Relaxed structures from a DFT study of Be on Ga's site at the As core of the 30° Shockley partial in GaAs (F-43m)

They can include metastable forms and reference structures, such as a clean host or a free molecule. Learned potentials proposed many of the starting structures, and made any amorphous part.

The defect in the dipole's cell (As288BeGa287, charge -2, net moment 1 μB), relaxed in r2SCAN:
576
Lattice="21.4436 -19.6645 0.9696 20.3312 19.6645 -0.8532 0 0 16.0337" pbc="T T T"
As 12.494 9.405 -0.364
Ga 28.728 10.24 -0.284
As 17.193 6.129 -0.189
As 24.152 6.125 -0.153
Ga 19.512 6.94 -0.154
Ga 26.458 6.944 -0.205
As 19.49 9.394 -0.165
As 26.431 9.393 -0.207
Ga 14.828 10.213 -0.236
Ga 21.808 10.21 -0.158
As 14.855 12.675 -0.207
Ga 24.127 13.485 -0.151
Ga 24.215 3.673 -0.1
As 21.813 12.664 -0.121
Ga 17.188 13.486 -0.132
As 24.166 15.935 -0.078
Ga 15.193 0.398 0.035
As 17.251 15.942 -0.045
Ga 19.584 16.775 -0.017
As 12.954 -0.475 0.095
Ga 26.857 -2.857 0.235
As 10.666 -3.851 0.343
Ga 12.921 -2.943 0.267
As 31.642 -3.583 0.394
Ga 10.731 -6.244 0.463
Ga 31.623 -6.066 0.493
As 8.401 -7 0.595
Ga 6.152 -2.923 0.677
Ga 34.001 -2.805 0.861
As 6.148 -0.442 0.872
Ga 3.917 0.431 0.97
As 41.207 -0.425 1.106
Ga 38.925 0.412 1.164
As 4.226 2.879 1.208
As 34.162 -0.363 1.28
Ga 6.597 3.667 1.276
As 6.641 6.133 1.373
Ga 34.489 3.75 1.508
As 34.527 6.191 1.539
Ga 8.984 6.926 1.551
Ga 11.328 10.253 1.614
As 9.582 -0.645 1.732
As 11.425 2.8 1.671
As 32.189 2.997 1.676
As 13.688 6.126 1.715
Ga 29.909 7.004 1.673
As 29.893 9.439 1.695
Ga 13.738 3.664 1.788
As 27.622 6.138 1.791
Ga 16.014 6.942 1.801
As 16.001 9.401 1.782
As 22.965 9.391 1.843
Ga 18.327 10.213 1.837
Ga 25.276 10.21 1.805
As 25.273 12.658 1.837
As 18.431 2.854 1.902
As 25.38 2.857 1.909
Ga 20.74 3.67 1.915
Ga 27.677 3.683 1.85
As 20.68 6.124 1.859
Ga 22.992 6.94 1.852
As 18.343 12.669 1.874
Ga 20.666 13.488 1.894
As 23.217 -0.42 2.047
As 30.041 -0.406 1.955
Ga 11.762 0.373 2.026
Ga 25.516 0.404 2.008
As 20.72 15.943 1.976
Ga 23.044 16.772 1.952
As 16.29 -0.421 2.085
Ga 18.577 0.403 2.054
As 18.728 -16.788 2.211
Ga 21.043 -15.958 2.179
As 21.039 -3.686 2.188
Ga 16.391 -2.876 2.2
Ga 23.35 -2.871 2.19
As 21.107 -13.502 2.254
Ga 16.499 -12.667 2.313
Ga 23.429 -12.686 2.265
As 16.502 -10.219 2.336
As 23.45 -10.228 2.291
Ga 18.81 -9.405 2.291
Ga 25.775 -9.415 2.336
As 18.788 -6.953 2.273
As 25.766 -6.957 2.307
Ga 14.154 -6.158 2.343
Ga 21.098 -6.139 2.257
As 14.101 -3.711 2.276
As 28.05 -3.677 2.284
Ga 30.371 -2.819 2.32
Ga 28.092 -6.134 2.377
Ga 9.583 -3.035 2.363
Ga 32.169 0.657 2.377
As 30.449 -10.258 2.48
Ga 11.878 -9.431 2.457
As 11.862 -6.997 2.474
As 32.793 -6.933 2.534
Ga 7.249 -6.189 2.614
As 7.262 -3.751 2.668
Ga 35.136 -6.15 2.756
As 35.191 -3.691 2.843
Ga 7.512 0.382 2.755
Ga 37.549 -2.89 2.939
As 2.823 -0.427 2.972
Ga 0.546 0.417 3.035
As 37.786 -0.436 3.152
Ga 35.505 0.368 3.248
As 7.806 2.809 3.269
As 35.616 2.857 3.463
Ga 10.179 3.582 3.604
As 10.165 6.072 3.585
Ga 33.378 7.001 3.563
As 12.495 9.406 3.645
Ga 31.083 3.853 3.691
As 31.05 6.266 3.682
Ga 12.492 6.929 3.693
Ga 28.74 10.236 3.721
As 14.93 2.85 3.835
As 28.84 2.865 3.842
As 17.191 6.126 3.821
Ga 26.465 6.954 3.801
As 19.492 9.395 3.843
As 26.435 9.403 3.8
Ga 14.827 10.221 3.774
As 14.849 12.684 3.805
As 21.913 2.853 3.931
Ga 17.248 3.669 3.887
Ga 24.215 3.673 3.908
As 24.159 6.127 3.854
Ga 19.511 6.94 3.855
Ga 21.811 10.213 3.851
As 21.823 12.668 3.886
Ga 17.184 13.489 3.882
Ga 24.141 13.491 3.859
As 24.189 15.947 3.93
Ga 22.051 0.401 4.04
Ga 28.91 0.384 3.98
As 17.242 15.945 3.975
Ga 19.575 16.774 3.996
As 12.781 -0.444 4.12
As 19.758 -0.418 4.06
As 26.625 -0.42 4.056
Ga 15.078 0.4 4.055
As 22.187 -16.785 4.175
Ga 17.579 -15.963 4.234
Ga 24.522 -15.96 4.188
As 17.564 -3.688 4.21
As 24.527 -3.691 4.22
Ga 19.865 -2.87 4.18
As 17.64 -13.504 4.301
As 24.588 -13.501 4.271
Ga 19.951 -12.684 4.267
Ga 26.924 -12.694 4.336
As 19.965 -10.227 4.294
Ga 22.282 -9.411 4.292
As 15.323 -6.96 4.339
As 22.264 -6.956 4.271
Ga 17.624 -6.139 4.277
Ga 24.584 -6.145 4.296
Ga 12.937 -2.897 4.276
Ga 26.845 -2.865 4.252
As 13.045 -10.229 4.438
As 26.952 -10.228 4.352
Ga 15.346 -9.405 4.351
As 29.298 -6.934 4.408
As 31.659 -3.582 4.399
Ga 29.286 -9.41 4.459
Ga 10.69 -6.15 4.474
Ga 31.629 -6.066 4.499
As 10.645 -3.693 4.465
As 8.392 -6.987 4.607
Ga 6.183 -2.9 4.721
As 6.392 -0.435 4.82
Ga 34.041 -2.844 4.855
Ga 4.084 0.406 4.932
Ga 32.253 0.653 4.862
As 41.158 -0.425 5.135
Ga 38.872 0.413 5.206
As 4.253 2.867 5.206
As 34.375 -0.43 5.277
Ga 6.612 3.657 5.273
As 6.651 6.127 5.369
Ga 34.509 3.759 5.486
As 34.533 6.199 5.546
As 32.227 2.978 5.64
Ga 8.992 6.921 5.556
Ga 11.328 10.254 5.623
As 11.398 2.795 5.689
As 13.682 6.117 5.727
Ga 29.903 7.016 5.713
As 29.89 9.45 5.719
Ga 13.722 3.651 5.805
Ga 27.668 3.689 5.829
As 27.617 6.143 5.8
Ga 16.009 6.938 5.809
As 16.001 9.398 5.788
Ga 18.328 10.21 5.844
Ga 25.275 10.207 5.817
As 30.24 -0.349 5.949
As 18.432 2.856 5.912
As 25.373 2.857 5.919
Ga 20.741 3.67 5.924
As 20.68 6.123 5.867
Ga 22.993 6.939 5.858
As 22.964 9.39 5.852
As 18.349 12.667 5.879
As 25.268 12.654 5.853
Ga 20.672 13.488 5.899
Ga 18.576 0.403 6.04
Ga 25.477 0.404 6.046
As 20.73 15.944 5.978
Ga 23.053 16.78 5.958
As 16.287 -0.419 6.059
As 23.188 -0.422 6.073
Ga 11.591 0.363 6.119
As 18.719 -16.787 6.223
Ga 21.038 -15.959 6.191
As 21.03 -3.686 6.202
Ga 16.392 -2.872 6.204
Ga 23.342 -2.873 6.202
As 21.105 -13.502 6.263
Ga 16.504 -12.662 6.32
Ga 23.428 -12.682 6.275
As 16.501 -10.214 6.348
As 23.452 -10.224 6.299
Ga 18.809 -9.402 6.303
Ga 25.78 -9.411 6.344
As 18.783 -6.95 6.287
As 25.776 -6.95 6.314
Ga 14.153 -6.149 6.344
Ga 21.094 -6.139 6.268
As 14.102 -3.7 6.284
As 28.073 -3.659 6.288
Ga 30.4 -2.782 6.318
Ga 11.876 -9.426 6.448
As 11.859 -6.99 6.449
Ga 28.104 -6.121 6.384
As 30.452 -10.262 6.488
As 32.791 -6.932 6.545
Ga 7.242 -6.193 6.64
Ga 9.54 -2.97 6.57
As 7.242 -3.758 6.717
Ga 35.132 -6.147 6.776
As 35.179 -3.688 6.879
As 2.884 -0.418 6.924
Ga 7.411 0.397 6.93
Ga 37.533 -2.879 6.96
Ga 0.596 0.415 7
As 9.581 -0.604 7.056
As 37.706 -0.418 7.204
Ga 35.413 0.446 7.335
As 7.768 2.832 7.297
As 35.601 2.904 7.481
Ga 10.156 3.578 7.623
As 10.158 6.069 7.599
Ga 33.371 7.005 7.571
Ga 31.084 3.735 7.677
As 31.069 6.187 7.68
Ga 12.487 6.928 7.703
As 12.495 9.406 7.654
Ga 28.727 10.245 7.735
As 14.935 2.843 7.845
As 28.812 2.888 7.84
As 17.192 6.129 7.829
Ga 26.458 6.946 7.813
As 26.43 9.395 7.811
Ga 14.829 10.215 7.781
As 14.858 12.676 7.81
Ga 28.996 0.444 7.912
As 21.909 2.851 7.943
Ga 17.244 3.674 7.894
Ga 24.213 3.673 7.918
As 24.151 6.125 7.865
Ga 19.511 6.941 7.864
As 19.491 9.395 7.853
Ga 21.809 10.212 7.861
As 21.816 12.667 7.897
Ga 17.192 13.488 7.886
Ga 24.131 13.489 7.873
As 24.167 15.942 7.948
As 26.697 -0.408 8.032
As 17.259 15.943 7.973
Ga 19.596 16.775 8.003
As 12.89 -0.438 8.112
As 19.717 -0.417 8.077
Ga 15.149 0.391 8.064
Ga 22.017 0.398 8.059
As 22.199 -16.787 8.175
Ga 17.582 -15.958 8.248
Ga 24.534 -15.965 8.188
As 17.545 -3.682 8.228
As 24.537 -3.685 8.224
Ga 19.85 -2.869 8.193
As 17.64 -13.5 8.311
As 24.593 -13.505 8.271
Ga 19.952 -12.683 8.276
Ga 26.931 -12.704 8.337
As 19.969 -10.226 8.301
Ga 22.285 -9.41 8.3
As 22.27 -6.954 8.278
Ga 17.609 -6.135 8.288
Ga 24.59 -6.14 8.301
Ga 12.944 -2.895 8.298
Ga 26.856 -2.857 8.252
As 26.954 -10.235 8.358
Ga 15.333 -9.401 8.361
As 15.305 -6.952 8.351
As 29.295 -6.937 8.417
As 31.643 -3.584 8.411
As 13.025 -10.212 8.453
Ga 29.286 -9.413 8.465
Ga 10.731 -6.246 8.499
Ga 31.624 -6.067 8.51
As 10.709 -3.842 8.515
As 8.398 -6.991 8.623
Ga 6.141 -2.876 8.757
Ga 34.002 -2.806 8.877
As 6.217 -0.409 8.917
Ga 3.963 0.418 8.985
As 41.225 -0.425 9.119
Ga 38.938 0.411 9.178
As 4.23 2.874 9.225
As 34.162 -0.363 9.296
Ga 6.594 3.667 9.294
As 6.642 6.133 9.388
Ga 34.489 3.751 9.523
As 34.527 6.192 9.553
Ga 8.987 6.921 9.568
Ga 11.328 10.252 9.631
As 11.41 2.789 9.698
As 32.189 2.998 9.692
As 13.684 6.122 9.734
Ga 29.909 7.009 9.691
As 29.892 9.446 9.716
Ga 13.72 3.657 9.807
As 27.623 6.14 9.809
Ga 16.009 6.94 9.818
As 16 9.399 9.799
Ga 25.274 10.211 9.825
As 18.424 2.853 9.922
As 25.38 2.858 9.926
Ga 20.735 3.669 9.934
Ga 27.677 3.685 9.867
As 20.677 6.122 9.877
Ga 22.99 6.939 9.87
As 22.964 9.39 9.861
Ga 18.326 10.213 9.854
As 18.345 12.67 9.892
As 25.27 12.657 9.86
Ga 20.668 13.489 9.913
As 9.509 -0.631 9.959
As 30.041 -0.406 9.971
Ga 25.515 0.405 10.024
As 20.727 15.944 9.999
Ga 23.054 16.775 9.986
As 16.257 -0.417 10.117
As 23.216 -0.42 10.061
Ga 11.688 0.355 10.1
Ga 18.553 0.402 10.076
As 18.733 -16.789 10.226
Ga 21.049 -15.961 10.195
As 21.037 -3.686 10.203
Ga 16.374 -2.87 10.233
Ga 23.348 -2.871 10.206
As 21.11 -13.504 10.269
Ga 16.499 -12.665 10.329
Ga 23.433 -12.688 10.28
As 23.452 -10.23 10.306
Ga 18.809 -9.403 10.307
As 18.786 -6.952 10.288
As 25.768 -6.959 10.322
Ga 21.096 -6.139 10.272
As 14.08 -3.691 10.323
As 28.05 -3.678 10.299
Ga 30.371 -2.819 10.336
As 16.501 -10.217 10.35
Ga 25.777 -9.418 10.35
Ga 14.139 -6.14 10.365
Ga 28.092 -6.135 10.393
Ga 32.169 0.658 10.392
As 30.45 -10.262 10.498
Ga 11.872 -9.411 10.488
As 11.847 -6.973 10.526
Ga 9.575 -2.979 10.546
As 32.794 -6.934 10.551
Ga 7.244 -6.184 10.651
As 7.26 -3.751 10.714
Ga 35.136 -6.15 10.773
As 35.192 -3.691 10.86
Ga 7.53 0.384 10.916
Ga 37.551 -2.89 10.955
As 2.845 -0.423 10.991
Ga 0.563 0.415 11.05
As 37.789 -0.436 11.164
Ga 35.508 0.368 11.261
As 7.783 2.83 11.304
As 35.617 2.857 11.477
Ga 10.158 3.574 11.626
As 10.162 6.067 11.608
Ga 33.379 6.999 11.577
Ga 31.083 3.853 11.707
As 31.05 6.266 11.697
Ga 12.487 6.925 11.712
As 12.494 9.404 11.663
Ga 28.741 10.245 11.742
As 17.185 6.121 11.838
Ga 26.465 6.957 11.819
As 26.437 9.406 11.818
Ga 14.825 10.218 11.791
As 14.848 12.683 11.822
As 14.917 2.84 11.854
As 21.913 2.853 11.947
As 28.84 2.865 11.858
Ga 17.237 3.664 11.905
Ga 24.215 3.674 11.924
As 24.159 6.127 11.871
Ga 19.506 6.937 11.873
As 19.49 9.393 11.86
Ga 21.809 10.213 11.87
As 21.822 12.667 11.905
Ga 17.182 13.488 11.898
Ga 24.139 13.493 11.884
Ga 28.911 0.384 11.995
As 17.239 15.944 11.992
As 24.203 15.946 11.963
Ga 19.572 16.774 12.013
As 19.759 -0.419 12.071
As 26.626 -0.421 12.071
Ga 15.039 0.388 12.103
Ga 22.051 0.401 12.054
As 22.19 -16.786 12.192
Ga 17.58 -15.963 12.248
Ga 24.524 -15.96 12.204
As 17.566 -3.69 12.227
As 24.528 -3.693 12.234
Ga 19.865 -2.871 12.196
As 12.732 -0.447 12.202
As 17.641 -13.505 12.315
As 24.589 -13.502 12.287
Ga 19.953 -12.685 12.281
As 19.966 -10.228 12.307
Ga 22.283 -9.413 12.306
As 22.265 -6.957 12.285
Ga 17.622 -6.14 12.293
Ga 24.585 -6.146 12.31
Ga 12.867 -2.905 12.326
Ga 26.845 -2.865 12.267
Ga 26.925 -12.694 12.352
As 26.953 -10.228 12.369
Ga 15.345 -9.403 12.365
As 15.32 -6.958 12.351
As 29.298 -6.934 12.424
As 31.659 -3.582 12.415
As 13.047 -10.233 12.453
Ga 29.287 -9.41 12.474
Ga 10.675 -6.081 12.532
Ga 31.629 -6.066 12.516
As 8.394 -6.981 12.637
As 10.574 -3.634 12.669
Ga 6.211 -2.921 12.797
Ga 34.041 -2.844 12.87
As 6.349 -0.445 12.905
Ga 32.253 0.653 12.876
Ga 4.062 0.41 12.985
As 41.156 -0.424 13.145
Ga 38.87 0.413 13.219
As 4.246 2.872 13.23
As 34.376 -0.43 13.291
Ga 6.602 3.671 13.298
As 6.646 6.136 13.394
Ga 34.511 3.755 13.501
As 34.535 6.194 13.559
Ga 8.988 6.926 13.573
Ga 11.327 10.255 13.639
As 11.369 2.755 13.721
As 32.227 2.977 13.655
As 13.67 6.1 13.745
Ga 29.904 7.014 13.729
As 29.892 9.446 13.734
Ga 13.701 3.627 13.821
Ga 27.668 3.688 13.845
As 27.617 6.142 13.816
Ga 16 6.927 13.826
As 15.995 9.39 13.805
Ga 25.28 10.217 13.833
As 18.434 2.854 13.926
As 25.373 2.857 13.934
Ga 20.743 3.671 13.94
As 20.682 6.125 13.883
Ga 22.994 6.942 13.874
As 22.968 9.394 13.868
Ga 18.322 10.205 13.861
As 18.343 12.662 13.896
As 25.28 12.664 13.871
Ga 20.666 13.485 13.916
As 30.241 -0.349 13.965
As 20.72 15.94 13.996
Ga 23.042 16.773 13.975
As 16.306 -0.427 14.069
As 23.192 -0.423 14.085
Ga 18.589 0.403 14.053
Ga 25.48 0.403 14.06
As 18.717 -16.787 14.239
Ga 21.037 -15.958 14.206
As 21.036 -3.688 14.216
Ga 16.393 -2.88 14.222
Ga 23.345 -2.874 14.217
As 21.104 -13.501 14.279
Ga 16.505 -12.664 14.334
Ga 23.427 -12.681 14.29
As 23.452 -10.223 14.315
Ga 18.811 -9.404 14.317
As 18.786 -6.953 14.3
As 25.775 -6.949 14.331
Ga 21.096 -6.141 14.283
As 14.108 -3.71 14.294
As 28.073 -3.658 14.304
Ga 30.399 -2.782 14.334
Ga 11.549 0.324 14.258
As 16.503 -10.216 14.36
Ga 25.779 -9.41 14.361
Ga 14.152 -6.156 14.36
Ga 28.103 -6.121 14.399
As 30.45 -10.259 14.506
Ga 11.879 -9.434 14.462
As 11.863 -7.006 14.461
As 32.789 -6.932 14.562
Ga 7.248 -6.146 14.659
As 7.389 -3.724 14.741
Be 9.525 -3.013 14.666
Ga 35.13 -6.147 14.792
As 35.176 -3.687 14.895
Ga 37.529 -2.878 14.975
As 2.845 -0.422 14.952
Ga 0.57 0.417 15.022
Ga 7.394 0.393 14.985
As 9.5 -0.778 15.218
As 37.704 -0.417 15.218
As 7.767 2.829 15.316
Ga 35.41 0.446 15.35
As 35.599 2.904 15.498
Ga 10.149 3.591 15.639
As 10.155 6.077 15.617
Ga 33.374 6.994 15.585
Ga 31.084 3.732 15.693
As 31.07 6.183 15.696
Ga 12.486 6.928 15.718
Ga 28.996 0.443 15.929
As 14.941 2.843 15.857
As 28.812 2.887 15.857
Ga 17.25 3.674 15.908
As 26.696 -0.409 16.049
As 21.912 2.851 15.957
As 19.732 -0.419 16.089
Ga 22.027 0.398 16.073
As 22.191 -16.785 16.194
Ga 24.525 -15.959 16.206
As 17.56 -3.69 16.237
As 24.538 -3.684 16.241
Ga 19.86 -2.871 16.207
Ga 17.58 -15.957 16.264
As 17.639 -13.5 16.327
As 24.588 -13.501 16.291
Ga 19.951 -12.682 16.293
As 19.969 -10.226 16.318
Ga 22.285 -9.41 16.317
As 22.27 -6.954 16.294
Ga 17.616 -6.142 16.303
Ga 24.59 -6.14 16.318
Ga 26.925 -12.697 16.359
As 26.952 -10.231 16.378
Ga 15.338 -9.41 16.375
As 15.314 -6.963 16.362
As 29.294 -6.934 16.434
As 13.032 -10.227 16.462
Ga 29.284 -9.41 16.482
